Relaxed structures from a DFT study of SiF4 adsorbed on Ir(211) precovered with 16.4 Si per nm²

They can include metastable forms and reference structures, such as a clean host or a free molecule. Learned potentials proposed many of the starting structures, and made any amorphous part.

A slab (F4Ir72Si19), relaxed in rev-vdW-DF2 with the first 36 atoms held:
95
Lattice="10.5678 0 0 -2.1136 10.3543 0 0 0 27.5" pbc="T T F"
Ir 9.511 0.863 6
Ir 7.397 2.589 6
Ir 5.284 4.314 6
Ir 3.17 6.04 6
Ir 1.057 7.766 6
Ir -1.057 9.492 6
Ir 3.523 0 6.788
Ir 1.409 1.726 6.788
Ir -0.705 3.451 6.788
Ir 7.75 5.177 6.788
Ir 5.636 6.903 6.788
Ir 3.523 8.629 6.788
Ir 5.988 0.863 7.575
Ir 3.875 2.589 7.575
Ir 1.761 4.314 7.575
Ir -0.352 6.04 7.575
Ir 8.102 7.766 7.575
Ir 5.988 9.492 7.575
Ir 0 0 8.363
Ir 8.454 1.726 8.363
Ir 6.341 3.451 8.363
Ir 4.227 5.177 8.363
Ir 2.114 6.903 8.363
Ir 0 8.629 8.363
Ir 2.466 0.863 9.151
Ir 0.352 2.589 9.151
Ir 8.806 4.314 9.151
Ir 6.693 6.04 9.151
Ir 4.579 7.766 9.151
Ir 2.466 9.492 9.151
Ir 7.045 0 9.938
Ir 4.932 1.726 9.938
Ir 2.818 3.451 9.938
Ir 0.705 5.177 9.938
Ir -1.409 6.903 9.938
Ir 7.045 8.629 9.938
Ir 9.504 0.851 10.657
Ir 7.401 2.576 10.664
Ir 5.279 4.313 10.655
Ir 3.166 6.032 10.656
Ir 1.054 7.753 10.667
Ir -1.066 9.478 10.658
Ir 1.415 1.722 11.491
Ir 9.86 3.459 11.512
Ir 7.749 5.178 11.5
Ir 5.627 6.9 11.527
Ir 3.524 8.631 11.52
Ir 1.396 10.344 11.524
Ir 1.772 4.314 12.249
Ir 5.99 0.851 12.258
Ir 3.868 2.587 12.276
Ir -0.359 6.029 12.298
Ir 8.104 7.752 12.283
Ir 5.968 9.495 12.288
Ir 10.554 0.015 13.017
Ir 8.469 1.738 13.037
Ir 6.351 3.465 13.004
Ir 2.143 6.894 13
Ir -0.016 8.616 13.043
Ir 4.247 5.195 13.067
Ir 0.363 2.601 13.884
Ir 2.415 0.818 13.96
Ir 6.677 6.019 14
Ir 4.562 7.754 14.038
Ir 8.78 4.302 14.119
Ir 2.383 9.367 14.068
Ir 4.992 1.65 14.632
Ir 7.041 8.631 14.589
Ir 0.812 5.239 14.727
Ir 2.859 3.399 14.943
Ir -1.347 7.028 14.916
Si 7.287 2.523 15.044
Si 5.15 4.065 15.037
Ir 7.317 0.194 15.107
Si 9.694 0.998 15.132
Si 3.112 5.814 15.116
Si 1.028 7.621 15.116
Si -1.21 9.525 15.095
Si 3.503 0.177 16.057
Si 7.212 4.643 16.13
Si 3.591 9.095 16.108
Si 0.701 3.145 16.215
Si 6.787 7.068 16.332
Si -0.902 4.986 16.376
Si 4.396 7.011 16.639
Si 6.879 9.814 16.827
Si 5.753 1.054 16.96
Si -0.112 8.607 16.986
Si 2.854 2.362 17.074
Si 8.868 6.888 17.541
F 8.482 2.496 18.747
F 6.404 3.882 19.416
Si 7.532 2.913 19.935
F 6.889 1.631 20.58
F 8.387 3.667 21.02

A slab (F4Ir72Si19), relaxed in rev-vdW-DF2 with the first 36 atoms held:
95
Lattice="10.5678 0 0 -2.1136 10.3543 0 0 0 27.5" pbc="T T F"
Ir 9.511 0.863 6
Ir 7.397 2.589 6
Ir 5.284 4.314 6
Ir 3.17 6.04 6
Ir 1.057 7.766 6
Ir -1.057 9.492 6
Ir 3.523 0 6.788
Ir 1.409 1.726 6.788
Ir -0.705 3.451 6.788
Ir 7.75 5.177 6.788
Ir 5.636 6.903 6.788
Ir 3.523 8.629 6.788
Ir 5.988 0.863 7.575
Ir 3.875 2.589 7.575
Ir 1.761 4.314 7.575
Ir -0.352 6.04 7.575
Ir 8.102 7.766 7.575
Ir 5.988 9.492 7.575
Ir 0 0 8.363
Ir 8.454 1.726 8.363
Ir 6.341 3.451 8.363
Ir 4.227 5.177 8.363
Ir 2.114 6.903 8.363
Ir 0 8.629 8.363
Ir 2.466 0.863 9.151
Ir 0.352 2.589 9.151
Ir 8.806 4.314 9.151
Ir 6.693 6.04 9.151
Ir 4.579 7.766 9.151
Ir 2.466 9.492 9.151
Ir 7.045 0 9.938
Ir 4.932 1.726 9.938
Ir 2.818 3.451 9.938
Ir 0.705 5.177 9.938
Ir -1.409 6.903 9.938
Ir 7.045 8.629 9.938
Ir 7.389 2.582 10.649
Ir 9.51 0.851 10.656
Ir 5.273 4.315 10.658
Ir 3.16 6.036 10.671
Ir 1.058 7.755 10.67
Ir -1.062 9.475 10.655
Ir 1.408 1.723 11.511
Ir -0.705 3.448 11.517
Ir 7.749 5.175 11.497
Ir 5.641 6.911 11.52
Ir 3.522 8.64 11.52
Ir 1.399 10.34 11.515
Ir 5.975 0.86 12.263
Ir 3.872 2.591 12.267
Ir 1.759 4.309 12.288
Ir -0.347 6.028 12.277
Ir 8.094 7.753 12.276
Ir 5.98 9.48 12.286
Ir 0.006 0.005 12.989
Ir 8.452 1.738 13.002
Ir 6.347 3.483 13.01
Ir 4.256 5.227 13.044
Ir 2.161 6.922 13.05
Ir 0.002 8.617 13.06
Ir 4.613 7.793 13.948
Ir 2.376 0.774 13.997
Ir 8.775 4.266 14.024
Ir 0.317 2.556 14.054
Ir 6.628 6.003 14.129
Ir 2.409 9.376 14.138
Ir 4.922 1.688 14.638
Ir 9.153 6.874 14.626
Ir 2.863 3.46 14.658
Ir 0.743 5.222 14.681
Ir 7.147 8.744 14.83
Ir 7.12 0.107 15.008
Si 9.444 0.822 14.963
Si 7.232 2.469 15.012
Si 5.141 4.102 15.076
Si 3.022 5.789 15.125
Si -1.083 9.332 15.149
Si 0.943 7.618 15.161
Si 1.901 1.948 16.138
Si 7.332 4.561 16.128
Si 3.569 0.228 16.188
Si -0.752 4.422 16.319
Si 3.493 9.102 16.271
Si 4.511 7.035 16.384
Si 6.915 6.994 16.426
Si -0.345 2.058 16.83
Si 6.437 9.817 16.947
Si 5.797 1.128 16.991
Si 9.195 6.663 17.109
Si 0.129 8.692 17.138
F 2.05 5.037 18.607
F 4.528 4.326 18.664
F 2.69 2.674 19.392
Si 3.131 4.186 19.377
F 3.246 4.712 20.854

A slab (F4Ir72Si19), relaxed in rev-vdW-DF2 with the first 36 atoms held:
95
Lattice="10.5678 0 0 -2.1136 10.3543 0 0 0 27.5" pbc="T T F"
Ir 9.511 0.863 6
Ir 7.397 2.589 6
Ir 5.284 4.314 6
Ir 3.17 6.04 6
Ir 1.057 7.766 6
Ir -1.057 9.492 6
Ir 3.523 0 6.788
Ir 1.409 1.726 6.788
Ir -0.705 3.451 6.788
Ir 7.75 5.177 6.788
Ir 5.636 6.903 6.788
Ir 3.523 8.629 6.788
Ir 5.988 0.863 7.575
Ir 3.875 2.589 7.575
Ir 1.761 4.314 7.575
Ir -0.352 6.04 7.575
Ir 8.102 7.766 7.575
Ir 5.988 9.492 7.575
Ir 0 0 8.363
Ir 8.454 1.726 8.363
Ir 6.341 3.451 8.363
Ir 4.227 5.177 8.363
Ir 2.114 6.903 8.363
Ir 0 8.629 8.363
Ir 2.466 0.863 9.151
Ir 0.352 2.589 9.151
Ir 8.806 4.314 9.151
Ir 6.693 6.04 9.151
Ir 4.579 7.766 9.151
Ir 2.466 9.492 9.151
Ir 7.045 0 9.938
Ir 4.932 1.726 9.938
Ir 2.818 3.451 9.938
Ir 0.705 5.177 9.938
Ir -1.409 6.903 9.938
Ir 7.045 8.629 9.938
Ir 9.505 0.849 10.662
Ir 7.399 2.577 10.664
Ir 5.277 4.311 10.656
Ir 3.168 6.032 10.65
Ir 1.047 7.76 10.672
Ir -1.066 9.48 10.66
Ir 1.427 1.709 11.5
Ir -0.707 3.461 11.503
Ir 7.751 5.176 11.501
Ir 5.635 6.9 11.519
Ir 3.533 8.629 11.515
Ir 1.397 10.345 11.523
Ir 1.779 4.315 12.246
Ir 5.987 0.849 12.261
Ir 3.87 2.582 12.281
Ir -0.358 6.034 12.292
Ir 8.11 7.757 12.29
Ir 5.972 9.491 12.285
Ir 10.563 0.014 13.032
Ir 8.456 1.738 13.032
Ir 6.346 3.461 13.014
Ir 2.144 6.898 12.993
Ir 4.256 5.204 13.052
Ir -0.019 8.637 13.05
Ir 0.338 2.601 13.836
Ir 6.68 6.021 13.991
Ir 4.558 7.733 14.04
Ir 2.391 9.385 14.02
Ir 8.781 4.314 14.114
Ir 2.353 0.797 14.208
Ir 7.03 8.636 14.591
Ir 4.969 1.646 14.655
Ir 0.796 5.248 14.729
Ir 2.869 3.447 14.781
Ir -1.357 7.059 14.942
Si 7.275 2.536 15.04
Ir 7.311 0.209 15.111
Si 9.664 1.023 15.115
Si 5.139 4.074 15.051
Si 3.101 5.839 15.12
Si 1.014 7.622 15.071
Si -1.278 9.541 15.191
Si 3.675 9.014 16.04
Si 7.204 4.644 16.128
Si 1.518 10.285 16.144
Si 0.567 3.178 16.151
Si 6.785 7.061 16.324
Si -0.928 5.019 16.384
Si 2.567 2.003 16.617
Si 4.394 6.946 16.719
Si 6.901 9.834 16.831
Si 5.754 1.024 16.956
Si -0.119 8.552 17.005
Si 8.848 6.874 17.599
F 8.418 2.518 18.762
F 6.281 3.852 19.357
Si 7.442 2.95 19.924
F 6.844 1.676 20.625
F 8.261 3.787 20.977

A slab (F4Ir72Si19), relaxed in rev-vdW-DF2 with the first 36 atoms held:
95
Lattice="10.5678 0 0 -2.1136 10.3543 0 0 0 27.5" pbc="T T F"
Ir 9.511 0.863 6
Ir 7.397 2.589 6
Ir 5.284 4.314 6
Ir 3.17 6.04 6
Ir 1.057 7.766 6
Ir -1.057 9.492 6
Ir 3.523 0 6.788
Ir 1.409 1.726 6.788
Ir -0.705 3.451 6.788
Ir 7.75 5.177 6.788
Ir 5.636 6.903 6.788
Ir 3.523 8.629 6.788
Ir 5.988 0.863 7.575
Ir 3.875 2.589 7.575
Ir 1.761 4.314 7.575
Ir -0.352 6.04 7.575
Ir 8.102 7.766 7.575
Ir 5.988 9.492 7.575
Ir 0 0 8.363
Ir 8.454 1.726 8.363
Ir 6.341 3.451 8.363
Ir 4.227 5.177 8.363
Ir 2.114 6.903 8.363
Ir 0 8.629 8.363
Ir 2.466 0.863 9.151
Ir 0.352 2.589 9.151
Ir 8.806 4.314 9.151
Ir 6.693 6.04 9.151
Ir 4.579 7.766 9.151
Ir 2.466 9.492 9.151
Ir 7.045 0 9.938
Ir 4.932 1.726 9.938
Ir 2.818 3.451 9.938
Ir 0.705 5.177 9.938
Ir -1.409 6.903 9.938
Ir 7.045 8.629 9.938
Ir 7.389 2.582 10.65
Ir 9.51 0.851 10.656
Ir 5.273 4.315 10.658
Ir 3.16 6.036 10.671
Ir 1.058 7.754 10.67
Ir -1.062 9.475 10.655
Ir 1.408 1.723 11.511
Ir -0.705 3.448 11.517
Ir 7.749 5.175 11.497
Ir 5.641 6.911 11.52
Ir 3.522 8.64 11.52
Ir 1.399 10.34 11.515
Ir 5.975 0.86 12.263
Ir 3.872 2.591 12.266
Ir 1.759 4.309 12.288
Ir -0.347 6.028 12.277
Ir 8.094 7.753 12.276
Ir 5.98 9.48 12.286
Ir 0.006 0.006 12.989
Ir 8.452 1.738 13.002
Ir 6.347 3.483 13.011
Ir 4.256 5.227 13.043
Ir 2.162 6.922 13.05
Ir 0.002 8.617 13.059
Ir 4.613 7.793 13.948
Ir 2.376 0.774 13.997
Ir 8.775 4.266 14.025
Ir 0.317 2.556 14.054
Ir 6.629 6.003 14.128
Ir 2.409 9.375 14.138
Ir 4.921 1.687 14.638
Ir 9.154 6.875 14.628
Ir 2.863 3.459 14.655
Ir 0.744 5.222 14.68
Ir 7.147 8.744 14.828
Ir 7.119 0.106 15.005
Si 9.443 0.821 14.965
Si 7.233 2.468 15.013
Si 5.141 4.102 15.077
Si 3.022 5.788 15.125
Si -1.083 9.332 15.149
Si 0.944 7.618 15.162
Si 1.903 1.95 16.138
Si 7.331 4.561 16.128
Si 3.568 0.227 16.188
Si -0.752 4.427 16.319
Si 3.493 9.102 16.271
Si 4.512 7.034 16.383
Si 6.916 6.994 16.425
Si -0.344 2.061 16.826
Si 6.434 9.812 16.946
Si 5.797 1.129 16.991
Si 9.194 6.665 17.112
Si 0.128 8.692 17.138
F 2.073 5.031 18.613
F 4.549 4.32 18.674
F 2.71 2.665 19.392
Si 3.151 4.177 19.383
F 3.263 4.699 20.863

A slab (F4Ir72Si19), relaxed in rev-vdW-DF2 with the first 36 atoms held:
95
Lattice="10.5678 0 0 -2.1136 10.3543 0 0 0 27.5" pbc="T T F"
Ir 9.511 0.863 6
Ir 7.397 2.589 6
Ir 5.284 4.314 6
Ir 3.17 6.04 6
Ir 1.057 7.766 6
Ir -1.057 9.492 6
Ir 3.523 0 6.788
Ir 1.409 1.726 6.788
Ir -0.705 3.451 6.788
Ir 7.75 5.177 6.788
Ir 5.636 6.903 6.788
Ir 3.523 8.629 6.788
Ir 5.988 0.863 7.575
Ir 3.875 2.589 7.575
Ir 1.761 4.314 7.575
Ir -0.352 6.04 7.575
Ir 8.102 7.766 7.575
Ir 5.988 9.492 7.575
Ir 0 0 8.363
Ir 8.454 1.726 8.363
Ir 6.341 3.451 8.363
Ir 4.227 5.177 8.363
Ir 2.114 6.903 8.363
Ir 0 8.629 8.363
Ir 2.466 0.863 9.151
Ir 0.352 2.589 9.151
Ir 8.806 4.314 9.151
Ir 6.693 6.04 9.151
Ir 4.579 7.766 9.151
Ir 2.466 9.492 9.151
Ir 7.045 0 9.938
Ir 4.932 1.726 9.938
Ir 2.818 3.451 9.938
Ir 0.705 5.177 9.938
Ir -1.409 6.903 9.938
Ir 7.045 8.629 9.938
Ir 9.505 0.849 10.661
Ir 7.399 2.577 10.663
Ir 5.277 4.312 10.656
Ir 3.167 6.032 10.651
Ir 1.047 7.76 10.672
Ir -1.065 9.48 10.66
Ir 1.427 1.709 11.499
Ir 9.86 3.461 11.502
Ir 7.751 5.176 11.501
Ir 5.636 6.901 11.52
Ir 3.532 8.629 11.514
Ir 1.397 10.345 11.524
Ir 1.779 4.315 12.247
Ir 5.986 0.85 12.262
Ir 3.871 2.583 12.281
Ir -0.359 6.033 12.293
Ir 8.11 7.757 12.289
Ir 5.972 9.491 12.284
Ir 10.562 0.014 13.031
Ir 8.457 1.738 13.029
Ir 6.346 3.462 13.016
Ir 2.144 6.9 12.995
Ir 4.256 5.207 13.051
Ir -0.018 8.636 13.053
Ir 0.336 2.6 13.833
Ir 6.678 6.016 14
Ir 4.561 7.736 14.035
Ir 2.392 9.388 14.022
Ir 8.777 4.312 14.119
Ir 2.352 0.797 14.205
Ir 7.033 8.634 14.59
Ir 4.969 1.648 14.661
Ir 0.789 5.245 14.73
Ir 2.87 3.447 14.767
Ir -1.358 7.054 14.941
Si 7.276 2.533 15.039
Ir 7.311 0.205 15.102
Si 9.662 1.019 15.112
Si 5.139 4.08 15.052
Si 3.094 5.835 15.118
Si 1.018 7.619 15.073
Si -1.273 9.537 15.187
Si 3.673 9.025 16.046
Si 0.543 3.179 16.15
Si 7.2 4.622 16.159
Si 1.536 10.295 16.152
Si 6.823 7.057 16.327
Si -0.933 5.019 16.392
Si 2.53 1.98 16.577
Si 4.426 6.959 16.669
Si 6.898 9.833 16.829
Si 5.784 1.044 16.964
Si -0.104 8.558 17.001
Si 8.875 6.882 17.611
F 1.933 5.026 18.692
F 4.335 4.085 18.772
Si 3.184 4.755 19.614
F 3.693 6.117 20.216
F 2.762 3.788 20.78

A slab (Ir72Si18), relaxed in rev-vdW-DF2 with the first 36 atoms held:
90
Lattice="10.5678 0 0 -2.1136 10.3543 0 0 0 27.5" pbc="T T F"
Ir 9.511 0.863 6
Ir 7.397 2.589 6
Ir 5.284 4.314 6
Ir 3.17 6.04 6
Ir 1.057 7.766 6
Ir -1.057 9.492 6
Ir 3.523 0 6.788
Ir 1.409 1.726 6.788
Ir -0.705 3.451 6.788
Ir 7.75 5.177 6.788
Ir 5.636 6.903 6.788
Ir 3.523 8.629 6.788
Ir 5.988 0.863 7.575
Ir 3.875 2.589 7.575
Ir 1.761 4.314 7.575
Ir -0.352 6.04 7.575
Ir 8.102 7.766 7.575
Ir 5.988 9.492 7.575
Ir 0 0 8.363
Ir 8.454 1.726 8.363
Ir 6.341 3.451 8.363
Ir 4.227 5.177 8.363
Ir 2.114 6.903 8.363
Ir 0 8.629 8.363
Ir 2.466 0.863 9.151
Ir 0.352 2.589 9.151
Ir 8.806 4.314 9.151
Ir 6.693 6.04 9.151
Ir 4.579 7.766 9.151
Ir 2.466 9.492 9.151
Ir 7.045 0 9.938
Ir 4.932 1.726 9.938
Ir 2.818 3.451 9.938
Ir 0.705 5.177 9.938
Ir -1.409 6.903 9.938
Ir 7.045 8.629 9.938
Ir 7.39 2.582 10.65
Ir 9.51 0.851 10.656
Ir 5.273 4.315 10.658
Ir 3.16 6.036 10.671
Ir 1.057 7.755 10.67
Ir -1.062 9.475 10.655
Ir 1.408 1.723 11.511
Ir -0.704 3.448 11.518
Ir 7.749 5.175 11.498
Ir 5.641 6.911 11.52
Ir 3.523 8.639 11.521
Ir 1.398 10.341 11.517
Ir 5.975 0.86 12.262
Ir 3.872 2.591 12.265
Ir 1.758 4.308 12.287
Ir -0.346 6.028 12.277
Ir 8.094 7.754 12.275
Ir 5.979 9.479 12.288
Ir 0.007 0.007 12.988
Ir 8.453 1.739 13.002
Ir 6.347 3.483 13.011
Ir 4.257 5.226 13.043
Ir 2.161 6.922 13.049
Ir 0.002 8.618 13.059
Ir 2.374 0.775 14.007
Ir 8.776 4.267 14.023
Ir 4.61 7.788 13.958
Ir 0.316 2.557 14.059
Ir 6.63 6.003 14.126
Ir 2.408 9.375 14.134
Ir 4.922 1.687 14.635
Ir 2.863 3.459 14.649
Ir 9.152 6.875 14.625
Ir 0.746 5.224 14.683
Ir 7.147 8.745 14.825
Ir 7.12 0.108 15.005
Si 9.443 0.82 14.965
Si 7.234 2.469 15.012
Si 5.139 4.1 15.08
Si 3.024 5.791 15.121
Si -1.083 9.334 15.149
Si 0.941 7.619 15.16
Si 7.327 4.563 16.126
Si 3.569 0.226 16.19
Si 1.921 1.964 16.157
Si -0.759 4.448 16.322
Si 3.496 9.1 16.261
Si 4.495 7.025 16.412
Si 6.901 6.996 16.417
Si -0.336 2.085 16.804
Si 6.432 9.809 16.945
Si 5.793 1.13 16.987
Si 9.18 6.681 17.111
Si 0.129 8.695 17.136
